Relaxed structures: P6/mmm LaGa2(0001) on Im-3m W(111)

1 cell of LaGa2(0001) on 1 of W(111), with [2-1-10] along [10-1]; the film is strained by +4.3% and +4.3% in the plane and −4.6% along its normal. The learned potential PET-MAD placed the film on the substrate, for up to three pairs of terminations. DFT then relaxed up to 6 Å on each side of the interface, with the rest of the substrate held and the rest of the film rigid, and the same atoms of each slab alone.

The interface (6 Ga, 3 La and 13 W atoms), relaxed in r2SCAN+rVV10:
22
Lattice="4.4673 0 0 -2.2336 3.8688 0 0 0 35.84" pbc="T T F"
W -2.229 3.865 6.78
W 2.24 1.286 7.511
W 0.004 2.573 8.298
W -2.23 3.867 9.268
W 2.237 1.288 10.184
W 0.002 2.579 11.094
W 0 0 12.016
W 2.235 1.289 12.932
W 0.001 2.579 13.832
W -2.232 3.868 14.774
W 2.246 1.283 15.642
W -0.002 2.58 16.552
W -2.217 3.859 17.419
Ga 2.259 1.274 18.396
Ga 0.051 2.549 19.188
La -2.204 3.851 20.951
Ga 2.265 1.27 23.204
Ga 0.031 2.56 23.204
La -2.197 3.848 25.213
Ga 2.264 1.266 27.48
Ga 0.032 2.555 27.459
La -2.204 3.849 29.227

The strained slab of P6/mmm LaGa2(0001) alone (6 Ga and 3 La atoms), relaxed in r2SCAN+rVV10:
9
Lattice="4.4673 0 0 -2.2336 3.8688 0 0 0 23.04" pbc="T T F"
Ga 2.23 1.287 6.528
Ga -0.001 2.575 6.529
La 2.231 3.865 8.219
Ga 2.23 1.288 10.414
Ga -0.004 2.577 10.414
La -2.232 3.866 12.423
Ga 2.229 1.283 14.69
Ga -0.003 2.572 14.669
La 2.228 3.866 16.438

The interface (6 Ga, 3 La and 13 W atoms), relaxed in r2SCAN+rVV10:
22
Lattice="4.4673 0 0 -2.2336 3.8688 0 0 0 35.84" pbc="T T F"
W -2.229 3.865 6.849
W 2.24 1.286 7.579
W 0.004 2.573 8.367
W -2.23 3.867 9.336
W 2.237 1.288 10.252
W 0.002 2.579 11.162
W 0 0 12.085
W 2.237 1.288 13.011
W 0.005 2.577 13.902
W -2.231 3.868 14.809
W 2.252 1.28 15.747
W 0.005 2.577 16.638
W -2.204 3.853 17.407
La 2.287 1.261 19.144
Ga -2.185 3.843 20.938
Ga 0.047 2.555 21.465
La 2.262 1.278 23.314
Ga 0.022 2.569 25.402
Ga -2.212 3.859 25.402
La 2.26 1.279 27.494
Ga 0.022 2.563 29.172
Ga -2.211 3.851 29.171

The strained slab of P6/mmm LaGa2(0001) alone (6 Ga and 3 La atoms), relaxed in r2SCAN+rVV10:
9
Lattice="4.4673 0 0 -2.2336 3.8688 0 0 0 23.04" pbc="T T F"
La 2.234 1.3 6.494
Ga 0.001 0.01 8.334
Ga -0.001 2.591 8.334
La 2.233 1.301 10.561
Ga 0 0.011 12.629
Ga 0 2.59 12.629
La 2.238 1.3 14.721
Ga 0 0.004 16.398
Ga 0 2.584 16.4
